Relaxed structures from a DFT study of a free-standing (-111) film of 6 cation layers cut from monoclinic (P21/c) ZrO2; bare, doped with 1 Al for Zr and 1 interstitial H per 44 Å² cell

They can include metastable forms, forms that only their symmetry keeps from distorting, and reference structures, such as a clean host or a free molecule. Many lattices were held, and may come from another functional. Learned potentials proposed many of the starting structures, and made any amorphous part.

A film (1 Al, 1 H, 48 O and 23 Zr atoms), relaxed in r2SCAN+rVV10:
73
Lattice="6.7597 0 0 3.2553 6.5656 0 0 0 32.8" pbc="T T F"
O 8.53 4.456 7.001
O 5.543 3.589 7.438
O 0.268 0.236 7.539
O 3.372 2.422 7.912
Zr 3.539 4.548 7.885
O 4.004 0.04 8.159
Zr 5.385 1.635 8.158
Zr 2.054 0.926 8.437
Zr 7.157 4.539 8.427
O 7.351 2.376 8.954
O 5.15 5.499 9.145
O 2.347 4.661 9.494
O 5.133 1.92 10.13
O 2.343 1.196 10.517
O 6.903 4.329 10.734
Zr 7.11 2.133 11.067
O 0.156 0.081 11.218
Zr 5.38 5.701 11.295
Zr 8.859 5.074 11.489
O 4.059 4.156 11.603
Zr 3.845 2.132 11.763
O 7.351 6.493 12.078
O 1.872 3.035 12.273
O 5.791 2.285 12.637
O 5.166 6.104 13.328
O 9.102 5.315 13.708
O 3.619 1.901 13.903
Zr 7.113 6.245 14.224
O 6.916 4.213 14.418
Zr 2.112 3.308 14.502
O 7.551 1.739 14.732
Zr 5.601 2.638 14.662
Zr 3.856 6.27 14.907
O 4.1 4.052 15.266
O 5.369 0.625 15.431
O 5.803 6.444 15.804
O 1.921 3.625 16.516
O 5.856 2.875 16.891
O 3.627 6.036 17.062
Zr 3.865 3.814 17.419
O 3.673 1.787 17.647
Zr 5.623 0.869 17.67
Zr 2.363 0.195 17.815
O 7.551 5.86 17.834
Zr 7.373 3.844 18.094
O 0.858 1.606 18.445
O 5.383 4.759 18.601
O 2.545 4.086 18.988
O 5.443 1.072 19.7
O 2.621 0.383 20.072
O 7.15 3.597 20.23
Zr 7.368 1.314 20.546
Zr 5.662 4.95 20.84
O 4.292 3.376 20.903
Zr 2.38 4.322 21.046
O 3.719 5.892 20.969
Zr 4.108 1.384 21.306
O 2.075 2.275 21.722
O 7.672 5.727 21.756
O 6.047 1.677 22.125
O 5.534 4.983 22.861
O 2.756 4.195 23.29
O 3.823 1.455 23.437
Al 2.186 2.368 23.555
Zr 7.412 5.283 23.941
O 1.152 0.891 23.961
Zr 5.894 1.776 24.112
O 7.428 3.254 24.254
Zr 4.237 5.446 24.317
O 9 6.379 24.761
O 4.779 3.283 25.202
O 6.013 5.595 25.294
H 5.412 3.716 25.799

A film (1 Al, 1 H, 48 O and 23 Zr atoms), relaxed in r2SCAN+rVV10:
73
Lattice="6.7597 0 0 3.2553 6.5656 0 0 0 32.1" pbc="T T F"
O 8.571 4.327 6.976
O 5.587 3.453 7.41
O 0.312 0.093 7.512
O 3.416 2.271 7.848
Zr 3.583 4.405 7.857
Zr 5.431 1.496 8.129
O 7.313 6.465 8.168
Zr 2.098 0.79 8.407
Zr 7.2 4.396 8.404
O 7.392 2.236 8.919
O 5.194 5.36 9.119
O 2.403 4.477 9.475
O 5.169 1.825 10.097
O 2.382 1.073 10.484
O 6.944 4.193 10.706
Zr 7.152 2.001 11.037
O 3.445 6.508 11.136
Zr 5.42 5.572 11.26
Zr 8.897 4.948 11.459
O 4.113 4.034 11.631
Zr 3.884 2.001 11.73
O 7.384 6.367 12.027
O 1.913 2.906 12.246
O 5.84 2.092 12.614
O 5.191 6.078 13.281
O 9.132 5.227 13.662
O 3.652 1.787 13.876
Zr 7.148 6.141 14.186
O 6.938 4.092 14.259
Zr 2.142 3.207 14.463
Zr 5.627 2.551 14.62
O 0.847 1.652 14.813
Zr 3.889 6.163 14.859
O 4.116 3.961 15.189
O 5.407 0.527 15.394
O 5.858 6.201 15.782
O 1.915 3.737 16.448
O 5.867 2.868 16.817
O 3.651 5.968 17.026
O 3.665 1.706 17.349
Zr 3.882 3.761 17.367
Zr 5.645 0.826 17.584
Zr 2.361 0.168 17.757
Zr 7.366 3.795 18.032
O 7.615 5.851 18.011
O 0.856 1.598 18.32
O 5.391 4.718 18.585
O 2.59 3.749 18.962
O 5.406 1.508 19.529
O 2.602 0.514 19.917
O 7.145 3.663 20.198
O 3.563 5.947 20.342
Zr 7.425 1.402 20.482
Zr 5.609 5.053 20.798
Zr 2.29 4.451 20.905
Zr 4.088 1.488 21.054
O 4.288 3.584 21.254
O 7.581 5.937 21.481
O 2.146 2.394 21.702
O 6.085 1.548 22.007
O 5.053 6.172 22.478
O 6.497 4.06 23.146
O 2.389 4.568 23.119
O 3.902 1.388 23.248
Al 2.725 2.801 23.489
Zr 7.383 5.861 23.644
Zr 5.858 2.292 23.822
Zr 4.181 5.526 24.109
O 6.028 0.205 24.525
O 1.309 2.241 24.496
O 4.185 3.463 24.503
O 5.911 5.993 25.028
H 1.595 1.56 25.124

A film (1 Al, 1 H, 48 O and 23 Zr atoms), relaxed in r2SCAN+rVV10:
73
Lattice="6.7597 0 0 3.2553 6.5656 0 0 0 32.4" pbc="T T F"
O 8.544 4.444 7.007
O 5.555 3.58 7.445
O 0.28 0.227 7.549
O 3.385 2.417 7.931
Zr 3.551 4.54 7.894
O 4.014 0.032 8.152
Zr 5.397 1.627 8.166
Zr 2.066 0.917 8.444
Zr 7.169 4.532 8.433
O 7.363 2.368 8.961
O 5.165 5.491 9.155
O 2.358 4.653 9.503
O 5.145 1.914 10.139
O 2.355 1.189 10.525
O 6.914 4.319 10.744
Zr 7.122 2.124 11.073
O 0.168 0.07 11.216
Zr 5.392 5.693 11.306
Zr 8.87 5.068 11.499
O 4.075 4.149 11.625
Zr 3.858 2.121 11.772
O 7.361 6.485 12.082
O 1.885 3.027 12.282
O 5.806 2.256 12.647
O 5.175 6.128 13.336
O 9.113 5.321 13.712
O 3.63 1.896 13.914
Zr 7.124 6.244 14.234
O 6.923 4.206 14.382
Zr 2.123 3.31 14.504
Zr 5.612 2.638 14.667
O 7.571 1.742 14.776
Zr 3.867 6.269 14.914
O 4.111 4.055 15.255
O 5.381 0.623 15.443
O 5.824 6.398 15.826
O 1.921 3.704 16.505
O 5.865 2.9 16.883
O 3.632 6.047 17.071
Zr 3.878 3.833 17.408
O 3.678 1.796 17.572
Zr 5.638 0.888 17.673
Zr 2.364 0.225 17.825
O 7.575 5.893 17.95
Zr 7.372 3.853 18.09
O 0.862 1.634 18.425
O 5.389 4.778 18.594
O 2.566 4.001 18.992
O 5.453 1.243 19.695
O 2.612 0.505 20.08
O 7.141 3.611 20.225
Zr 7.376 1.404 20.582
O 3.695 5.939 20.713
Zr 5.657 5.018 20.826
Zr 2.376 4.403 21.002
O 4.308 3.44 21.071
Zr 4.117 1.419 21.269
O 7.641 5.746 21.622
O 2.08 2.409 21.823
O 6.095 1.561 22.224
O 5.433 5.25 22.786
O 3.743 1.11 23.29
O 2.708 4.694 23.316
Zr 7.383 5.589 23.839
Zr 2.346 2.576 23.907
O 7.217 3.587 24.147
Al 4.356 4.861 24.112
Zr 5.882 1.815 24.228
O 1.094 1.258 24.665
O 4.275 3.179 24.7
O 5.341 0.08 25.026
O 5.565 5.605 25.246
H 5.252 6.523 25.393

A film (1 Al, 1 H, 48 O and 23 Zr atoms), relaxed in r2SCAN+rVV10:
73
Lattice="6.7597 0 0 3.2553 6.5656 0 0 0 32.3" pbc="T T F"
O 8.584 4.493 7.011
O 5.596 3.63 7.446
O 0.323 0.277 7.548
O 3.426 2.468 7.936
Zr 3.592 4.591 7.897
O 4.054 0.082 8.151
Zr 5.438 1.677 8.166
Zr 2.108 0.965 8.446
Zr 7.209 4.582 8.436
O 7.404 2.417 8.963
O 5.205 5.541 9.158
O 2.397 4.712 9.504
O 5.187 1.955 10.14
O 2.396 1.235 10.528
O 6.955 4.37 10.745
Zr 7.163 2.173 11.074
O 0.211 0.122 11.232
Zr 5.433 5.742 11.313
Zr 8.91 5.118 11.5
O 4.112 4.196 11.615
Zr 3.899 2.17 11.772
O 7.402 6.532 12.092
O 1.925 3.077 12.28
O 5.844 2.323 12.646
O 5.218 6.152 13.348
O 9.152 5.362 13.718
O 3.671 1.939 13.912
Zr 7.163 6.287 14.245
O 6.966 4.254 14.424
Zr 2.165 3.351 14.497
O 7.606 1.781 14.74
Zr 5.657 2.67 14.669
Zr 3.902 6.318 14.926
O 4.159 4.096 15.252
O 5.421 0.665 15.448
O 5.857 6.484 15.84
O 1.978 3.675 16.507
O 5.909 2.922 16.906
O 3.674 6.072 17.073
Zr 3.921 3.877 17.385
O 3.74 1.831 17.647
Zr 5.675 0.904 17.731
Zr 2.426 0.257 17.847
O 7.607 5.891 17.896
Zr 7.423 3.867 18.091
O 0.911 1.627 18.466
O 5.417 4.814 18.629
O 2.62 4.03 18.979
O 5.471 1.128 19.739
H 4.392 2.952 19.995
O 2.758 0.548 20.218
O 7.15 3.624 20.189
Zr 0.697 1.368 20.603
Zr 5.749 5.096 20.831
O 3.796 5.87 20.778
O 4.325 3.161 20.939
Zr 2.355 4.342 21.014
Al 4.421 1.075 21.291
O 7.694 5.755 21.555
O 1.935 2.471 21.834
O 6.076 1.522 22.135
O 5.471 5.145 22.821
O 3.865 1.081 23.132
O 2.664 4.547 23.159
Zr 2.465 2.503 23.801
Zr 7.368 5.469 23.899
Zr 5.857 1.844 24.092
O 1.12 0.973 24.213
O 7.299 3.41 24.247
Zr 4.213 5.482 24.391
O 4.255 3.163 24.734
O 8.936 6.482 24.855
O 5.979 5.625 25.289

A film (1 Al, 1 H, 48 O and 23 Zr atoms), relaxed in r2SCAN+rVV10:
73
Lattice="6.7597 0 0 3.2553 6.5656 0 0 0 32.2" pbc="T T F"
O 8.557 4.449 6.975
O 5.57 3.583 7.411
O 0.295 0.23 7.514
O 3.4 2.418 7.894
Zr 3.565 4.542 7.861
O 4.03 0.034 8.126
Zr 5.412 1.629 8.132
Zr 2.081 0.919 8.411
Zr 7.183 4.534 8.401
O 7.377 2.37 8.927
O 5.178 5.493 9.121
O 2.373 4.654 9.469
O 5.16 1.917 10.104
O 2.369 1.192 10.492
O 6.928 4.323 10.71
Zr 7.137 2.128 11.04
O 0.182 0.075 11.185
Zr 5.406 5.697 11.275
Zr 8.884 5.072 11.463
O 4.088 4.152 11.588
Zr 3.872 2.125 11.736
O 7.376 6.488 12.05
O 1.898 3.031 12.245
O 5.82 2.267 12.613
O 5.189 6.125 13.305
O 9.126 5.32 13.678
O 3.644 1.898 13.876
Zr 7.139 6.245 14.201
O 6.94 4.21 14.368
Zr 2.141 3.31 14.465
Zr 5.628 2.634 14.633
O 7.585 1.744 14.734
Zr 3.873 6.273 14.885
O 4.132 4.056 15.218
O 5.395 0.626 15.404
O 5.833 6.414 15.795
O 1.951 3.681 16.47
O 5.884 2.903 16.869
O 3.644 6.044 17.036
Zr 3.901 3.838 17.371
O 3.705 1.792 17.525
Zr 5.644 0.881 17.681
Zr 2.393 0.243 17.782
O 7.583 5.871 17.889
Zr 7.394 3.843 18.039
O 0.881 1.611 18.41
O 5.392 4.809 18.581
O 2.604 3.967 18.952
O 5.435 1.149 19.681
O 7.116 3.617 20.139
O 2.728 0.566 20.156
Zr 7.407 1.367 20.542
Zr 5.732 5.114 20.728
O 3.764 5.869 20.71
Zr 2.322 4.333 20.951
O 4.296 3.203 21.117
Al 4.37 1.093 21.192
O 7.663 5.757 21.478
O 1.878 2.457 21.786
H 4.537 3.37 22.043
O 6.026 1.516 22.087
O 5.436 5.104 22.749
O 3.817 1.048 23.078
O 2.606 4.532 23.114
Zr 2.407 2.471 23.741
Zr 7.332 5.442 23.826
Zr 5.822 1.794 24.051
O 1.078 0.936 24.153
O 7.254 3.376 24.201
Zr 4.179 5.449 24.334
O 4.224 3.144 24.64
O 8.897 6.445 24.814
O 5.942 5.595 25.225

A film (1 Al, 1 H, 48 O and 23 Zr atoms), relaxed in r2SCAN+rVV10:
73
Lattice="6.7597 0 0 3.2553 6.5656 0 0 0 32.3" pbc="T T F"
O 8.549 4.426 7.005
O 5.562 3.563 7.441
O 0.287 0.21 7.543
O 3.391 2.401 7.93
Zr 3.556 4.523 7.892
O 4.019 0.015 8.145
Zr 5.403 1.609 8.159
Zr 2.073 0.898 8.439
Zr 7.175 4.515 8.431
O 7.37 2.35 8.957
O 5.171 5.473 9.15
O 2.362 4.645 9.499
O 5.152 1.887 10.133
O 2.361 1.167 10.52
O 6.921 4.301 10.739
Zr 7.129 2.104 11.067
O 0.175 0.053 11.226
Zr 5.399 5.673 11.302
Zr 8.875 5.05 11.498
O 4.077 4.127 11.607
Zr 3.863 2.101 11.764
O 7.367 6.464 12.087
O 1.889 3.007 12.275
O 5.808 2.257 12.636
O 5.181 6.076 13.335
O 9.12 5.284 13.717
O 3.637 1.876 13.905
Zr 7.121 6.217 14.247
O 6.931 4.182 14.419
Zr 2.129 3.281 14.494
O 7.569 1.712 14.724
Zr 5.62 2.603 14.656
Zr 3.88 6.249 14.916
O 4.116 4.022 15.277
O 5.389 0.599 15.434
O 5.816 6.408 15.822
O 1.926 3.584 16.514
O 5.891 2.83 16.886
O 3.643 6.035 17.077
Zr 3.88 3.778 17.4
O 3.68 1.768 17.617
Zr 5.638 0.83 17.685
O 7.568 5.827 17.848
Zr 2.345 0.201 17.873
Zr 7.37 3.802 18.069
O 0.882 1.581 18.611
O 5.365 4.708 18.607
O 2.545 4.084 18.972
O 5.457 1.242 19.676
O 2.8 0.264 19.955
O 7.085 3.501 20.238
Al 7.1 1.6 20.494
Zr 5.663 4.972 20.801
O 3.683 6.151 20.863
O 4.226 3.424 21.02
Zr 2.271 4.223 20.977
Zr 4.072 1.324 21.16
O 2.01 2.183 21.624
O 7.586 5.64 21.602
H 3.601 6.31 21.817
O 6.081 1.62 22.084
O 5.349 5.268 22.809
O 2.562 4.464 23.103
O 3.855 1.046 23.271
Zr 2.375 2.46 23.765
Zr 7.312 5.435 23.854
Zr 5.833 1.785 24.051
O 1.064 0.957 24.244
O 7.224 3.374 24.161
Zr 4.171 5.377 24.433
O 4.159 3.164 24.715
O 8.923 6.389 24.805
O 5.932 5.542 25.295

A film (1 Al, 1 H, 48 O and 23 Zr atoms), relaxed in r2SCAN+rVV10:
73
Lattice="6.7597 0 0 3.2553 6.5656 0 0 0 32.3" pbc="T T F"
O 8.56 4.455 7.016
O 5.569 3.6 7.459
O 0.294 0.26 7.563
Zr 3.564 4.572 7.906
O 3.4 2.46 7.999
O 4.013 0.061 8.121
Zr 5.41 1.652 8.188
Zr 7.183 4.562 8.44
Zr 2.079 0.946 8.467
O 7.376 2.396 8.992
O 5.178 5.517 9.167
O 2.357 4.738 9.503
O 5.164 1.887 10.164
O 2.372 1.191 10.551
O 6.931 4.345 10.754
Zr 7.128 2.139 11.109
O 0.19 0.092 11.298
Zr 5.408 5.706 11.315
Zr 8.886 5.073 11.508
O 4.075 4.158 11.565
Zr 3.878 2.145 11.794
O 7.378 6.494 12.132
O 1.902 3.046 12.291
O 5.804 2.336 12.664
O 5.195 6.016 13.37
O 9.149 5.276 13.74
O 3.648 1.923 13.935
Zr 7.138 6.223 14.245
O 6.945 4.217 14.484
Zr 2.136 3.282 14.552
O 7.571 1.706 14.676
Zr 5.605 2.651 14.735
Zr 3.872 6.251 14.909
O 5.364 0.594 15.457
O 4.152 4.032 15.475
O 5.807 6.539 15.827
O 1.957 3.702 16.529
O 6.097 2.691 16.808
O 3.58 5.97 17.084
Al 3.61 4.067 17.364
Zr 5.672 0.864 17.653
O 3.705 2.016 17.727
Zr 2.297 0.063 17.812
O 7.495 5.881 17.877
Zr 7.339 3.799 18.03
O 5.27 4.623 18.425
O 0.885 1.53 18.457
H 3.552 2.241 18.659
O 2.563 4.035 18.917
O 5.436 1.105 19.685
O 2.606 0.357 20.019
O 7.123 3.516 20.177
Zr 7.376 1.291 20.55
Zr 5.605 4.883 20.788
O 3.68 5.847 20.778
Zr 2.341 4.28 20.939
O 4.278 3.31 20.971
Zr 4.117 1.251 21.265
O 7.582 5.644 21.571
O 2.125 2.22 21.766
O 6.068 1.576 22.173
O 5.412 5.156 22.799
O 2.562 4.447 23.144
O 3.871 1.004 23.356
Zr 2.41 2.475 23.86
Zr 7.334 5.393 23.874
O 1.089 0.926 24.247
Zr 5.847 1.75 24.155
O 7.258 3.337 24.275
Zr 4.185 5.389 24.39
O 4.193 3.148 24.768
O 8.946 6.363 24.863
O 5.941 5.528 25.284

A film (1 Al, 1 H, 48 O and 23 Zr atoms), relaxed in r2SCAN+rVV10:
73
Lattice="6.7597 0 0 3.2553 6.5656 0 0 0 32.2" pbc="T T F"
O 8.484 4.488 7.002
O 5.495 3.618 7.445
O 0.222 0.258 7.549
O 3.324 2.442 7.896
Zr 3.495 4.573 7.889
O 3.96 0.064 8.179
Zr 5.332 1.662 8.175
Zr 2.008 0.956 8.437
Zr 7.114 4.562 8.426
O 7.304 2.401 8.954
O 5.105 5.527 9.145
O 9.066 4.653 9.5
O 5.078 1.961 10.14
O 2.297 1.227 10.525
O 6.863 4.364 10.739
Zr 7.051 2.144 11.06
O 0.105 0.089 11.196
Zr 5.34 5.726 11.274
Zr 8.819 5.085 11.495
O 4.026 4.177 11.595
Zr 3.769 2.17 11.812
O 7.344 6.536 12.111
O 1.776 3.041 12.308
O 5.752 2.226 12.646
O 5.131 6.227 13.282
O 9.124 5.164 13.708
O 3.505 2.195 13.942
Al 1.918 3.378 14.237
Zr 7.094 6.238 14.211
O 6.924 4.22 14.262
Zr 5.511 2.735 14.605
O 7.632 1.848 14.782
Zr 3.814 6.188 14.833
O 5.395 0.657 15.279
O 4.336 4.252 15.29
H 1.148 2.074 15.698
O 5.797 6.519 15.737
O 1.955 3.628 16.236
O 5.891 2.845 16.781
O 3.61 6.07 16.994
Zr 3.862 3.804 17.271
O 3.689 1.786 17.526
Zr 5.629 0.883 17.582
Zr 2.36 0.198 17.736
O 7.574 5.869 17.745
Zr 7.419 3.848 17.911
O 0.881 1.637 18.313
O 5.409 4.75 18.474
O 2.547 4.028 18.83
O 5.464 1.186 19.591
O 2.616 0.46 19.946
O 7.159 3.583 20.102
Zr 7.405 1.383 20.445
O 3.69 5.917 20.616
Zr 5.649 4.98 20.699
O 4.315 3.414 20.93
Zr 2.358 4.372 20.889
Zr 4.133 1.368 21.15
O 7.603 5.736 21.473
O 2.144 2.313 21.686
O 6.108 1.623 22.075
O 5.41 5.34 22.708
O 2.588 4.557 23.048
O 3.895 1.117 23.251
Zr 2.432 2.575 23.77
Zr 7.347 5.512 23.777
Zr 5.866 1.858 24.051
O 7.261 3.452 24.114
O 1.114 1.055 24.236
Zr 4.207 5.505 24.308
O 4.217 3.258 24.668
O 8.961 6.47 24.764
O 5.968 5.621 25.198

A film (1 Al, 1 H, 48 O and 23 Zr atoms), relaxed in r2SCAN+rVV10:
73
Lattice="6.7597 0 0 3.2553 6.5656 0 0 0 32.3" pbc="T T F"
O 8.586 4.53 7.019
O 5.593 3.676 7.442
O 0.321 0.33 7.542
Zr 3.589 4.644 7.904
O 3.427 2.533 7.999
O 4.038 0.135 8.096
Zr 5.438 1.725 8.157
Zr 2.104 1.005 8.449
Zr 7.197 4.64 8.439
O 7.408 2.469 8.96
O 5.206 5.592 9.156
O 9.136 4.818 9.507
O 5.205 1.957 10.137
O 2.397 1.277 10.543
O 6.947 4.412 10.739
Zr 7.169 2.225 11.065
O 0.228 0.165 11.244
Zr 5.429 5.779 11.359
Zr 8.923 5.184 11.495
O 4.102 4.217 11.582
Zr 3.9 2.202 11.747
O 7.408 6.551 12.113
O 1.912 3.155 12.281
O 5.858 2.337 12.64
O 5.201 6.079 13.369
O 3.625 1.986 13.842
O 9.261 5.482 13.862
Zr 7.168 6.292 14.258
Zr 2.225 3.475 14.433
O 7.028 4.209 14.399
Zr 5.593 2.654 14.638
O 0.813 1.558 14.824
Al 4.144 6.041 14.877
O 4.181 4.118 15.198
O 5.146 0.82 15.494
H 1.028 1.728 15.756
O 5.789 6.378 15.771
O 1.946 3.508 16.452
O 5.887 2.911 16.846
O 3.597 6.029 16.829
Zr 3.876 3.811 17.37
Zr 5.64 0.84 17.56
O 3.679 1.786 17.632
Zr 2.365 0.191 17.757
O 7.567 5.837 17.813
Zr 7.378 3.834 18.053
O 0.853 1.572 18.345
O 5.364 4.774 18.565
O 2.56 4.044 18.922
O 5.458 1.152 19.634
O 2.596 0.442 20.008
O 7.138 3.559 20.164
Zr 7.381 1.345 20.499
O 3.681 5.897 20.733
Zr 5.628 4.979 20.791
O 4.31 3.396 21.002
Zr 2.348 4.348 20.978
Zr 4.132 1.349 21.187
O 7.584 5.708 21.541
O 2.128 2.299 21.745
O 6.099 1.601 22.131
O 5.399 5.318 22.795
O 2.579 4.539 23.129
O 3.885 1.093 23.303
Zr 2.424 2.545 23.828
Zr 7.334 5.494 23.856
Zr 5.852 1.839 24.108
O 7.248 3.429 24.17
O 1.102 1.032 24.301
Zr 4.192 5.485 24.391
O 4.208 3.229 24.732
O 8.948 6.456 24.837
O 5.957 5.599 25.281
